Relaxed structures from a DFT study of Pb on Zr's site in HfZrO4 (P-1)

They can include metastable forms and reference structures, such as a clean host or a free molecule. Learned potentials proposed many of the starting structures, and made any amorphous part.

A periodic cell (Hf12O48PbZr11), relaxed in r2SCAN:
72
Lattice="-6.0065 5.1987 -5.2178 -6.0416 -5.2094 -5.2139 -3.3502 0.0228 10.493" pbc="T T T"
O -8.43 -0.873 -7.016
Pb -10.238 0.181 -6.729
Hf -7.351 -2.416 -6.289
Hf -7.341 2.813 -6.302
O -9.077 1.801 -5.993
O -10.952 -1.295 -5.283
O -6.275 -3.937 -5.098
O -6.256 1.269 -5.106
O -11.419 1.302 -5.031
O -8.113 -1.748 -4.394
O -8.089 3.456 -4.393
Hf -9.836 -2.816 -4.105
Hf -9.823 2.394 -4.099
Zr -12.064 -0.216 -3.657
Zr -6.922 -0.224 -3.691
O -8.653 0.872 -3.405
O -10.469 -1.354 -2.689
O -5.327 -1.359 -2.711
O -5.339 3.803 -2.721
O -5.87 -3.84 -2.496
O -5.83 1.341 -2.478
O -10.956 1.363 -2.447
O -7.638 -0.871 -1.769
O -2.492 -0.855 -1.782
O -7.624 4.333 -1.767
O -12.768 -0.859 -1.733
Zr -14.502 0.231 -1.456
Zr -9.371 0.225 -1.49
Zr -4.237 0.223 -1.502
Hf -6.471 -2.378 -1.058
Hf -6.473 2.804 -1.062
O -8.198 -3.453 -0.777
O -8.184 1.745 -0.775
O -3.054 1.758 -0.801
O -10.027 -1.271 -0.079
O -4.902 -1.262 -0.089
O -5.368 1.287 0.138
O -10.497 1.287 0.15
O -7.22 -1.734 0.84
O -7.205 3.463 0.846
O -12.347 -1.742 0.863
Hf -8.937 -2.811 1.125
Hf -8.929 2.402 1.129
Zr -11.132 -0.217 1.536
Zr -6.031 -0.21 1.547
Zr -0.907 -0.223 1.524
O -7.786 -4.329 1.835
O -12.87 0.89 1.785
O -7.763 0.882 1.826
O -2.633 0.872 1.805
O -9.551 -1.348 2.53
O -4.444 -1.343 2.529
O -9.553 3.865 2.544
O -10.083 -3.837 2.779
O -10.062 1.377 2.768
O -4.932 1.366 2.757
O -6.747 -0.853 3.469
Zr -8.485 0.231 3.746
Zr -3.344 0.234 3.736
Hf -5.582 -2.368 4.175
Hf -5.563 2.824 4.173
O -7.317 -3.425 4.444
O -7.288 1.755 4.45
O -4.004 -1.263 5.146
O -9.137 -1.264 5.167
O -9.121 3.943 5.161
O -4.475 1.293 5.373
O -6.325 -1.72 6.075
Hf -8.03 2.393 6.349
Hf -8.052 -2.786 6.354
Zr -5.135 -0.202 6.785
O -6.87 0.888 7.066

A periodic cell (Hf12O48PbZr11, charge +2), relaxed in r2SCAN:
72
Lattice="-6.0065 5.1987 -5.2178 -6.0416 -5.2094 -5.2139 -3.3502 0.0228 10.493" pbc="T T T"
O -8.467 -0.826 -6.998
O -9.166 1.856 -7.017
Pb -10.354 0.026 -6.663
Hf -7.386 -2.431 -6.267
O -11.001 -1.371 -5.235
O -6.302 -3.924 -5.081
O -11.261 1.286 -5.053
O -6.282 1.281 -5.134
O -8.177 3.322 -4.557
O -8.133 -1.763 -4.38
Hf -9.846 -2.842 -4.081
Hf -4.77 -2.734 -4.112
Hf -9.908 2.454 -3.957
Zr -6.964 -0.202 -3.695
Zr -12.078 -0.245 -3.619
O -8.712 0.867 -3.474
O -10.487 -1.364 -2.67
O -5.365 -1.338 -2.686
O -5.355 3.795 -2.735
O -5.81 -3.911 -2.526
O -5.848 1.329 -2.492
O -10.983 1.362 -2.401
O -7.67 4.241 -1.858
O -12.812 -0.931 -1.77
O -7.669 -0.898 -1.788
O -2.451 -0.797 -1.765
Zr -9.392 0.197 -1.486
Zr -4.236 0.22 -1.491
Zr -14.491 0.246 -1.426
Hf -6.464 -2.373 -1.069
Hf -6.511 2.75 -1.066
O -8.193 1.702 -0.772
O -3.08 1.776 -0.787
O -8.121 -3.535 -0.742
O -10.014 -1.291 -0.065
O -4.863 -1.314 -0.074
O -5.379 1.251 0.139
O -10.479 1.267 0.181
O -7.206 -1.725 0.794
O -7.256 3.515 0.797
O -12.408 -1.608 0.861
Hf -8.907 -2.817 1.135
Hf -8.914 2.391 1.126
Zr -0.976 -0.283 1.47
Zr -11.047 -0.243 1.563
Zr -6.044 -0.212 1.556
O -2.653 0.821 1.795
O -7.709 -4.246 1.929
O -7.713 0.907 1.857
O -12.565 1.29 2.072
O -9.566 -1.343 2.541
O -9.542 3.869 2.539
O -4.465 -1.342 2.587
O -10.045 -3.823 2.801
O -4.918 1.347 2.791
O -9.979 1.367 2.764
O -6.808 -0.965 3.429
Zr -8.452 0.222 3.768
Zr -3.336 0.22 3.764
Hf -10.605 2.868 4.085
Hf -5.558 2.822 4.194
Hf -5.605 -2.378 4.253
O -7.245 1.709 4.51
O -7.224 -3.596 4.691
O -9.156 -1.277 5.183
O -4.03 -1.276 5.166
O -9.145 3.943 5.152
O -4.443 1.313 5.398
O -6.409 -1.595 6.052
Hf -8.034 2.379 6.35
Zr -5.139 -0.166 6.794
O -6.845 0.957 7.117

A periodic cell (Hf12O48PbZr11, charge -2), relaxed in r2SCAN:
72
Lattice="-6.0065 5.1987 -5.2178 -6.0416 -5.2094 -5.2139 -3.3502 0.0228 10.493" pbc="T T T"
O -8.195 -0.861 -7.054
Pb -10.187 0.128 -6.693
Hf -7.321 -2.432 -6.293
Hf -7.33 2.844 -6.283
O -9.043 1.954 -5.98
O -6.252 -3.963 -5.157
O -11.051 -1.453 -5.111
O -6.257 1.258 -5.107
O -11.496 1.391 -4.921
O -8.106 -1.765 -4.388
O -8.066 3.494 -4.352
Hf -9.845 -2.817 -4.093
Hf -9.796 2.402 -4.122
Zr -12.041 -0.217 -3.663
Zr -6.901 -0.246 -3.68
O -8.642 0.855 -3.418
O -5.477 3.671 -2.789
O -5.265 -1.342 -2.703
O -5.997 -3.725 -2.628
O -10.432 -1.353 -2.64
O -5.828 1.273 -2.458
O -10.924 1.347 -2.416
O -7.614 -0.883 -1.772
O -2.446 -0.791 -1.772
O -12.752 -0.851 -1.73
O -7.606 4.371 -1.722
Zr -14.496 0.235 -1.481
Zr -9.354 0.215 -1.483
Zr -4.229 0.217 -1.492
Hf -6.426 -2.411 -1.074
Hf -6.469 2.803 -1.051
O -8.2 -3.432 -0.803
O -8.168 1.739 -0.78
O -3.069 1.805 -0.825
O -10.034 -1.269 -0.067
O -4.881 -1.26 -0.088
O -5.367 1.233 0.134
O -10.466 1.296 0.139
O -7.223 -1.7 0.813
O -7.292 3.512 0.843
O -12.345 -1.771 0.878
Hf -8.912 -2.802 1.11
Hf -8.934 2.409 1.126
Zr -11.139 -0.212 1.536
Zr -6.027 -0.221 1.538
Zr -0.866 -0.208 1.537
O -12.835 0.887 1.613
O -7.793 -4.337 1.816
O -2.667 0.823 1.786
O -7.745 0.9 1.82
O -9.382 -1.352 2.498
O -4.443 -1.352 2.527
O -9.553 3.887 2.524
O -10.086 -3.818 2.746
O -10.042 1.402 2.763
O -4.94 1.38 2.757
O -6.713 -0.823 3.481
Zr -8.495 0.216 3.726
Zr -3.33 0.236 3.724
Hf -5.575 -2.372 4.169
Hf -5.563 2.822 4.183
O -7.333 -3.379 4.374
O -7.291 1.757 4.426
O -4.008 -1.256 5.131
O -9.084 3.95 5.139
O -9.12 -1.271 5.181
O -4.47 1.295 5.358
O -6.313 -1.719 6.075
Hf -8.05 -2.809 6.345
Hf -8.045 2.371 6.34
Zr -5.132 -0.195 6.772
O -6.87 0.881 7.052

A periodic cell (Hf12O48PbZr11, charge -1, atomic moments summing to 0.9 μB), relaxed in r2SCAN:
72
Lattice="-6.0065 5.1987 -5.2178 -6.0416 -5.2094 -5.2139 -3.3502 0.0228 10.493" pbc="T T T"
O -8.324 -0.878 -7.038
Pb -10.204 0.166 -6.706
Hf -7.332 -2.423 -6.288
Hf -7.334 2.832 -6.286
O -9.059 1.889 -5.98
O -11 -1.377 -5.192
O -6.263 -3.948 -5.126
O -6.256 1.268 -5.101
O -11.464 1.357 -4.965
O -8.109 -1.752 -4.388
O -8.075 3.477 -4.365
Hf -9.84 -2.813 -4.097
Hf -9.811 2.401 -4.102
Zr -12.051 -0.214 -3.656
Zr -6.912 -0.232 -3.681
O -8.649 0.866 -3.407
O -5.405 3.739 -2.75
O -10.45 -1.352 -2.659
O -5.295 -1.344 -2.704
O -5.939 -3.775 -2.564
O -5.829 1.311 -2.462
O -10.939 1.358 -2.424
O -7.625 -0.875 -1.767
O -2.467 -0.82 -1.772
O -12.759 -0.85 -1.727
O -7.615 4.354 -1.737
Zr -14.498 0.235 -1.465
Zr -9.362 0.223 -1.482
Zr -4.233 0.223 -1.492
Hf -6.448 -2.392 -1.061
Hf -6.47 2.807 -1.052
O -8.2 -3.438 -0.786
O -8.177 1.745 -0.772
O -3.059 1.78 -0.807
O -10.029 -1.268 -0.069
O -4.892 -1.257 -0.082
O -10.484 1.295 0.15
O -5.368 1.264 0.141
O -7.225 -1.713 0.834
O -12.346 -1.753 0.871
O -7.247 3.485 0.854
Hf -8.924 -2.805 1.122
Hf -8.933 2.407 1.133
Zr -11.132 -0.214 1.538
Zr -6.029 -0.212 1.546
Zr -0.884 -0.21 1.537
O -12.853 0.893 1.702
O -7.788 -4.331 1.829
O -2.651 0.849 1.8
O -7.757 0.891 1.827
O -9.477 -1.348 2.521
O -4.444 -1.344 2.533
O -9.551 3.877 2.539
O -10.083 -3.826 2.766
O -10.055 1.391 2.773
O -4.938 1.376 2.76
O -6.732 -0.836 3.478
Zr -8.488 0.229 3.742
Zr -3.338 0.238 3.734
Hf -5.578 -2.367 4.178
Hf -5.563 2.825 4.181
O -7.326 -3.398 4.413
O -7.29 1.761 4.44
O -4.005 -1.257 5.144
O -9.131 -1.264 5.176
O -9.101 3.949 5.155
O -4.473 1.297 5.369
O -6.32 -1.716 6.078
Hf -8.052 -2.794 6.355
Hf -8.038 2.385 6.35
Zr -5.134 -0.196 6.783
O -6.869 0.889 7.063

A periodic cell (Hf12O48PbZr11, charge +1, atomic moments summing to 0.9 μB), relaxed in r2SCAN:
72
Lattice="-6.0065 5.1987 -5.2178 -6.0416 -5.2094 -5.2139 -3.3502 0.0228 10.493" pbc="T T T"
O -9.197 2.076 -7.399
O -8.269 -0.811 -6.969
Pb -10.265 0.033 -6.626
Hf -7.35 -2.454 -6.236
O -11.04 -1.425 -5.165
O -6.279 -3.949 -5.076
O -6.294 1.275 -5.13
O -11.351 1.342 -4.973
O -8.184 3.294 -4.564
O -8.12 -1.79 -4.35
Hf -9.854 -2.839 -4.074
Hf -4.732 -2.743 -4.048
Hf -9.925 2.448 -3.95
Zr -6.963 -0.213 -3.688
Zr -12.066 -0.25 -3.621
O -8.727 0.85 -3.472
O -5.365 -1.301 -2.678
O -5.398 3.778 -2.748
O -10.477 -1.366 -2.643
O -5.896 -3.85 -2.548
O -5.856 1.329 -2.485
O -10.979 1.357 -2.375
O -7.664 -0.894 -1.773
O -7.688 4.242 -1.849
O -12.803 -0.921 -1.748
O -2.443 -0.756 -1.724
Zr -9.383 0.194 -1.477
Zr -4.243 0.229 -1.478
Zr -14.49 0.248 -1.42
Hf -6.451 -2.394 -1.077
Hf -6.502 2.775 -1.061
O -8.144 -3.524 -0.757
O -8.184 1.705 -0.769
O -3.093 1.817 -0.802
O -10.006 -1.308 -0.06
O -4.852 -1.318 -0.081
O -5.384 1.227 0.14
O -10.468 1.254 0.179
O -7.206 -1.725 0.804
O -7.296 3.537 0.802
O -12.393 -1.629 0.891
Hf -8.89 -2.833 1.133
Hf -8.923 2.392 1.123
Zr -0.957 -0.274 1.486
Zr -10.994 -0.277 1.572
Zr -6.054 -0.214 1.555
O -2.684 0.781 1.773
O -7.728 -4.28 1.915
O -7.716 0.913 1.861
O -12.606 1.134 1.93
O -9.461 -1.362 2.529
O -9.561 3.864 2.54
O -4.478 -1.346 2.587
O -10.053 -3.828 2.8
O -9.984 1.36 2.767
O -4.928 1.355 2.795
O -6.779 -0.919 3.461
Zr -8.462 0.214 3.782
Zr -3.345 0.217 3.757
Hf -10.63 2.869 4.076
Hf -5.564 2.819 4.205
Hf -5.612 -2.38 4.254
O -7.262 1.723 4.51
O -7.27 -3.525 4.617
O -9.152 3.931 5.14
O -9.132 -1.282 5.215
O -4.03 -1.271 5.164
O -4.455 1.306 5.401
O -6.377 -1.621 6.074
Hf -8.053 2.386 6.362
Zr -5.144 -0.161 6.801
O -6.863 0.941 7.107

A periodic cell (Hf24O96PbZr23), relaxed in r2SCAN:
144
Lattice="4.2063 -10.4216 -5.2528 -4.2767 -10.3946 5.2606 -6.9153 -0.0147 -10.4522" pbc="T T T"
Zr -3.617 -10.655 -14.191
O -2.538 -9.063 -12.992
O -4.331 -11.305 -12.264
O -4.308 -6.099 -12.259
Pb -0.905 -10.246 -12.006
Hf -3.182 -12.83 -11.555
Hf -3.14 -7.609 -11.549
O -4.892 -13.893 -11.264
O -4.867 -8.681 -11.266
O -6.742 -16.905 -10.565
O -6.721 -11.702 -10.563
O -1.617 -11.725 -10.559
O -6.706 -6.498 -10.566
O -6.687 -1.294 -10.572
O -2.081 -9.118 -10.302
O -3.928 -17.359 -9.659
O -3.898 -6.955 -9.651
O -3.915 -12.168 -9.648
Hf -5.649 -18.43 -9.376
Hf -5.636 -13.239 -9.358
Hf -5.617 -8.029 -9.367
Hf -0.481 -8.03 -9.368
Hf -5.589 -2.838 -9.377
Zr -7.864 -15.848 -8.92
Zr -2.731 -15.846 -8.942
Zr -7.847 -10.641 -8.924
Zr -2.725 -10.64 -8.929
Zr -7.832 -5.437 -8.927
Zr -2.696 -5.439 -8.944
O -4.464 -14.751 -8.658
O 0.685 -9.554 -8.676
O -4.454 -9.545 -8.655
O -4.428 -4.346 -8.662
O -1.13 -11.781 -7.964
O -1.113 -6.571 -7.961
O -6.254 -1.408 -7.961
O -6.278 -16.98 -7.946
O -6.264 -11.774 -7.947
O -6.247 -6.57 -7.95
O -6.768 -14.265 -7.71
O -1.628 -14.268 -7.733
O -6.756 -9.058 -7.716
O -1.615 -9.065 -7.716
O -6.739 -3.87 -7.716
O -3.44 -16.483 -7.019
O -8.566 -11.287 -6.999
O -3.436 -11.289 -7.012
O 1.701 -11.297 -7.043
O -8.554 -6.081 -7.008
O -3.416 -6.086 -7.02
Zr -0.031 -10.201 -6.754
Zr -5.179 -15.4 -6.735
Zr -5.167 -10.188 -6.741
Zr -5.149 -4.989 -6.739
Hf -2.275 -18.008 -6.319
Hf -7.399 -12.804 -6.297
Hf -2.264 -12.807 -6.317
Hf -7.385 -7.592 -6.304
Hf -2.248 -7.601 -6.312
O 1.162 -8.679 -6.051
O -4.009 -19.023 -6.002
O -9.12 -13.877 -6.015
O -3.984 -13.88 -6.029
O -9.112 -8.655 -6.029
O -3.968 -8.673 -6.03
O -3.953 -3.466 -6.034
O -5.852 -16.885 -5.318
O -0.708 -16.901 -5.348
O -5.822 -11.692 -5.334
O -0.694 -11.697 -5.346
O -5.81 -6.487 -5.331
O -0.674 -6.494 -5.345
O -6.307 -14.334 -5.095
O -1.174 -14.343 -5.118
O -6.287 -9.129 -5.109
O -1.156 -9.138 -5.112
O -6.274 -3.928 -5.099
O -1.132 -3.94 -5.114
O -3.027 -17.358 -4.41
O -8.144 -12.155 -4.395
O -3.011 -12.159 -4.414
O 2.112 -12.163 -4.44
O -2.995 -6.951 -4.412
O 2.134 -6.958 -4.438
O -2.982 -1.75 -4.42
Hf -4.73 -13.234 -4.128
Hf 0.392 -13.232 -4.148
Hf -4.717 -8.019 -4.13
Hf 0.412 -8.028 -4.148
Hf -4.698 -2.824 -4.126
Zr -1.837 -15.842 -3.709
Zr -6.921 -10.635 -3.719
Zr -1.822 -10.636 -3.706
Zr -1.8 -5.435 -3.705
O -8.661 -9.526 -3.47
O -3.567 -14.746 -3.42
O 1.558 -14.746 -3.445
O -3.554 -9.539 -3.427
O 1.575 -9.546 -3.448
O -3.53 -4.337 -3.426
O -0.255 -16.977 -2.732
O -5.349 -11.772 -2.722
O -0.238 -11.771 -2.732
O -5.348 -6.556 -2.716
O -0.218 -6.568 -2.731
O -0.763 -19.465 -2.498
O -5.868 -14.263 -2.474
O -0.745 -14.26 -2.497
O -0.725 -9.056 -2.496
O -5.851 -9.046 -2.487
O -0.706 -3.853 -2.5
O -2.557 -16.488 -1.783
O -7.576 -11.282 -1.78
O -2.541 -11.282 -1.783
O -2.522 -6.08 -1.785
Zr -4.284 -15.394 -1.496
Zr 0.833 -15.397 -1.524
Zr -4.276 -10.189 -1.504
Zr 0.859 -10.189 -1.521
Zr -4.253 -4.981 -1.504
Zr 0.875 -4.989 -1.525
Hf -1.394 -18.005 -1.081
Hf -1.374 -12.798 -1.08
Hf -1.359 -7.597 -1.081
Hf -1.339 -2.39 -1.087
Hf -6.488 -12.817 -1.05
O -3.096 -13.868 -0.792
O -3.08 -8.668 -0.797
O -3.061 -3.462 -0.799
O -4.93 -11.688 -0.088
O -0.306 -19.537 0.115
O -0.29 -14.335 0.121
O -5.398 -9.126 0.135
O -0.27 -9.13 0.118
O -0.248 -3.927 0.113
O -2.121 -12.149 0.824
O -2.109 -6.946 0.82
Hf -3.841 -13.217 1.114
Hf -3.829 -8.018 1.105
Zr -6.067 -10.623 1.546
O -2.679 -14.736 1.815
O -2.665 -9.534 1.808
O -4.48 -11.756 2.524
Zr -3.383 -10.175 3.732

A periodic cell (Hf24O96PbZr23, charge +2), relaxed in r2SCAN:
144
Lattice="4.2063 -10.4216 -5.2528 -4.2767 -10.3946 5.2606 -6.9153 -0.0147 -10.4522" pbc="T T T"
Zr -3.643 -10.666 -14.209
O -2.444 -9.107 -13.02
O -4.318 -11.324 -12.276
O -4.316 -6.115 -12.257
Pb -1.002 -10.401 -11.944
Hf -3.128 -7.6 -11.56
Hf -3.229 -12.883 -11.547
O -4.804 -8.72 -11.251
O -4.905 -13.94 -11.249
O -6.742 -16.927 -10.574
O -6.718 -11.713 -10.562
O -6.69 -6.507 -10.561
O -6.697 -1.296 -10.574
O -1.669 -11.794 -10.511
O -1.903 -9.133 -10.336
O -3.989 -17.256 -9.712
O -3.859 -6.969 -9.66
O -3.947 -12.171 -9.647
Hf -5.693 -18.354 -9.382
Hf -5.603 -8.032 -9.362
Hf -5.595 -2.845 -9.389
Hf -5.662 -13.246 -9.347
Hf -0.546 -7.964 -9.244
Zr -2.743 -15.83 -8.951
Zr -7.894 -15.831 -8.922
Zr -2.741 -10.674 -8.9
Zr -7.844 -10.644 -8.925
Zr -7.832 -5.458 -8.932
Zr -2.715 -5.416 -8.937
O 0.645 -9.553 -8.764
O -4.419 -4.323 -8.653
O -4.464 -14.729 -8.637
O -4.422 -9.533 -8.643
O -1.131 -11.783 -7.958
O -6.244 -1.419 -7.965
O -6.306 -16.955 -7.941
O -6.265 -11.767 -7.938
O -6.238 -6.571 -7.948
O -1.133 -6.564 -7.923
O -6.776 -14.255 -7.706
O -1.613 -14.268 -7.737
O -6.742 -9.061 -7.711
O -1.63 -9.058 -7.699
O -6.75 -3.883 -7.718
O -4.088 -18.979 -7.066
O 1.692 -11.29 -7.064
O -8.6 -6.171 -7.053
O -3.398 -16.441 -7.018
O -8.588 -11.326 -7.032
O -3.436 -11.307 -7.014
O -3.423 -6.082 -7.017
Zr -0.038 -10.218 -6.763
Zr -5.166 -15.391 -6.735
Zr -5.167 -10.191 -6.741
Zr -5.16 -5.002 -6.734
Hf -7.398 -12.794 -6.299
Hf -2.253 -12.823 -6.31
Hf -7.381 -7.603 -6.285
Hf -2.258 -7.597 -6.282
O 1.155 -8.695 -6.067
O -9.096 -13.886 -5.984
O -3.984 -13.879 -6.025
O -3.958 -8.682 -6.027
O -3.967 -3.458 -6.033
O -9.019 -8.807 -5.839
O -0.713 -16.908 -5.371
O -0.688 -11.705 -5.351
O -5.812 -16.917 -5.314
O -5.807 -11.715 -5.323
O -5.819 -6.513 -5.329
O -0.667 -6.483 -5.337
O -1.178 -14.366 -5.122
O -6.31 -14.34 -5.089
O -6.262 -9.157 -5.1
O -1.146 -9.143 -5.111
O -6.276 -3.948 -5.101
O -1.139 -3.924 -5.114
O -3.099 -17.488 -4.583
O 2.101 -12.165 -4.454
O 2.122 -6.939 -4.468
O -2.996 -12.187 -4.404
O -8.192 -12.032 -4.396
O -2.983 -6.954 -4.406
O -2.995 -1.749 -4.424
Hf 0.411 -8.028 -4.151
Hf -4.709 -13.257 -4.134
Hf 0.386 -13.253 -4.148
Hf -4.683 -8.041 -4.142
Hf -4.695 -2.845 -4.11
Zr -1.87 -15.89 -3.751
Zr -6.827 -10.669 -3.702
Zr -1.797 -10.652 -3.71
Zr -1.78 -5.434 -3.698
O -3.59 -14.81 -3.454
O 1.568 -14.746 -3.437
O -3.518 -9.563 -3.438
O 1.595 -9.528 -3.44
O -3.518 -4.346 -3.43
O -8.344 -9.138 -3.208
O -0.283 -16.992 -2.757
O -5.357 -11.784 -2.714
O -0.215 -11.797 -2.727
O -5.331 -6.563 -2.731
O -0.205 -6.572 -2.725
O -0.761 -19.479 -2.508
O -5.859 -14.265 -2.464
O -0.771 -14.302 -2.518
O -5.761 -9.06 -2.504
O -0.707 -9.07 -2.493
O -0.706 -3.854 -2.499
O -2.605 -16.556 -1.861
O -2.524 -11.305 -1.794
O -7.603 -11.24 -1.773
O -2.515 -6.091 -1.792
Zr -4.277 -15.386 -1.484
Zr 0.818 -15.421 -1.549
Zr -4.229 -10.204 -1.498
Zr 0.872 -10.197 -1.513
Zr -4.228 -4.971 -1.51
Zr 0.872 -4.987 -1.516
Hf -6.381 -7.558 -1.176
Hf -1.414 -18.026 -1.098
Hf -1.361 -12.814 -1.089
Hf -1.343 -7.601 -1.084
Hf -1.345 -2.388 -1.099
Hf -6.5 -12.831 -1.029
O -3.087 -13.888 -0.795
O -3.06 -8.691 -0.785
O -3.061 -3.461 -0.803
O -4.938 -11.685 -0.089
O -0.308 -19.524 0.115
O -0.303 -14.35 0.113
O -5.42 -9.117 0.101
O -0.239 -9.13 0.118
O -0.245 -3.929 0.108
O -2.131 -12.133 0.802
O -2.12 -6.937 0.79
Hf -3.842 -13.201 1.114
Hf -3.821 -8.027 1.098
Zr -6.075 -10.613 1.532
O -2.682 -14.718 1.832
O -2.632 -9.487 1.858
O -4.483 -11.752 2.521
Zr -3.379 -10.189 3.74

A periodic cell (Hf24O96PbZr23, charge -2), relaxed in r2SCAN:
144
Lattice="4.2063 -10.4216 -5.2528 -4.2767 -10.3946 5.2606 -6.9153 -0.0147 -10.4522" pbc="T T T"
Zr -3.6 -10.649 -14.175
O -2.685 -8.956 -13.12
O -4.302 -6.115 -12.257
O -4.345 -11.29 -12.236
Pb -0.86 -10.3 -11.966
Hf -3.114 -7.644 -11.556
Hf -3.197 -12.84 -11.537
O -4.905 -13.904 -11.257
O -4.878 -8.674 -11.269
O -6.747 -16.912 -10.558
O -6.746 -11.705 -10.556
O -6.715 -6.503 -10.557
O -6.687 -1.302 -10.593
O -1.737 -11.892 -10.385
O -2.17 -9.028 -10.188
O -3.936 -17.358 -9.66
O -4.032 -12.112 -9.651
O -3.932 -6.924 -9.654
Hf -5.668 -18.459 -9.377
Hf -5.612 -8.035 -9.365
Hf -0.47 -8.025 -9.388
Hf -5.612 -2.866 -9.373
Hf -5.657 -13.241 -9.35
Zr -7.854 -15.869 -8.906
Zr -2.74 -15.865 -8.941
Zr -7.849 -10.645 -8.915
Zr -2.723 -10.647 -8.929
Zr -7.83 -5.449 -8.911
Zr -2.702 -5.446 -8.948
O -4.465 -14.74 -8.657
O 0.679 -9.568 -8.695
O -4.435 -4.357 -8.653
O -4.474 -9.55 -8.645
O -1.106 -6.571 -7.962
O -6.416 -1.544 -8.027
O -6.234 -16.948 -7.937
O -6.283 -11.781 -7.931
O -1.1 -11.773 -7.91
O -6.251 -6.599 -7.939
O -6.779 -14.265 -7.7
O -1.623 -14.256 -7.735
O -6.775 -9.074 -7.709
O -1.595 -9.079 -7.677
O -6.75 -3.95 -7.683
O -3.401 -16.426 -6.993
O -8.573 -11.285 -6.984
O -3.435 -11.293 -7.013
O 1.712 -11.295 -7.05
O -8.557 -6.084 -7.001
O -3.407 -6.094 -7.015
Zr -5.176 -15.394 -6.732
Zr -5.169 -10.19 -6.738
Zr -0.026 -10.203 -6.747
Zr -5.153 -5.006 -6.725
Hf -2.271 -17.989 -6.297
Hf -7.407 -12.808 -6.282
Hf -2.248 -12.798 -6.311
Hf -7.392 -7.606 -6.298
Hf -2.236 -7.611 -6.315
O 1.163 -8.67 -6.058
O -9.149 -8.619 -6.088
O -3.987 -18.861 -5.982
O -9.128 -13.889 -6.027
O -3.976 -13.863 -6.038
O -3.95 -8.683 -6.03
O -3.969 -3.448 -6.041
O -5.853 -16.861 -5.311
O -0.679 -16.889 -5.336
O -5.834 -11.692 -5.331
O -0.674 -11.692 -5.329
O -5.799 -6.516 -5.329
O -0.666 -6.504 -5.347
O -6.306 -14.329 -5.092
O -1.166 -14.336 -5.119
O -6.263 -9.129 -5.124
O -1.145 -9.14 -5.096
O -6.281 -4.001 -5.096
O -1.116 -3.966 -5.106
O 2.101 -12.155 -4.457
O -8.157 -12.188 -4.376
O -2.977 -12.164 -4.418
O -2.983 -6.962 -4.409
O 2.141 -6.974 -4.431
O -2.988 -1.767 -4.414
O -2.985 -17.332 -4.344
Hf -4.71 -13.232 -4.133
Hf 0.405 -13.226 -4.148
Hf -4.714 -8.025 -4.131
Hf 0.421 -8.037 -4.141
Hf -4.726 -2.822 -4.114
Zr -1.814 -15.829 -3.695
Zr -6.942 -10.637 -3.716
Zr -1.809 -10.637 -3.694
Zr -1.798 -5.446 -3.699
O -8.64 -9.53 -3.635
O 1.531 -9.586 -3.461
O 1.557 -14.754 -3.445
O -3.551 -14.737 -3.411
O -3.531 -9.535 -3.427
O -3.526 -4.361 -3.433
O -5.183 -11.787 -2.757
O -0.246 -16.983 -2.722
O -0.233 -11.783 -2.719
O -0.215 -6.577 -2.726
O -5.334 -6.544 -2.723
O -0.777 -19.466 -2.526
O -5.867 -14.267 -2.476
O -0.735 -14.259 -2.487
O -0.731 -9.055 -2.483
O -5.837 -9.023 -2.503
O -0.699 -3.86 -2.493
O -2.537 -16.469 -1.756
O -7.345 -11.268 -1.808
O -2.52 -11.267 -1.763
O -2.514 -6.082 -1.774
Zr -4.277 -15.403 -1.499
Zr 0.835 -15.406 -1.514
Zr -4.299 -10.21 -1.524
Zr 0.859 -10.193 -1.51
Zr -4.25 -4.983 -1.511
Zr 0.884 -5.009 -1.522
Hf -1.388 -18.013 -1.084
Hf -1.378 -12.801 -1.073
Hf -1.366 -7.609 -1.071
Hf -1.338 -2.388 -1.086
Hf -6.468 -12.837 -1.049
O -3.101 -13.865 -0.79
O -3.09 -8.671 -0.802
O -3.06 -3.464 -0.806
O -4.917 -11.705 -0.076
O -0.317 -19.559 0.059
O -0.306 -14.35 0.127
O -5.404 -9.138 0.122
O -0.276 -9.135 0.128
O -0.26 -3.939 0.118
O -2.119 -12.171 0.845
O -2.108 -6.967 0.835
Hf -3.839 -13.231 1.122
Hf -3.836 -8.028 1.099
Zr -6.074 -10.635 1.534
O -2.68 -14.757 1.815
O -2.681 -9.559 1.787
O -4.483 -11.766 2.519
Zr -3.395 -10.176 3.725
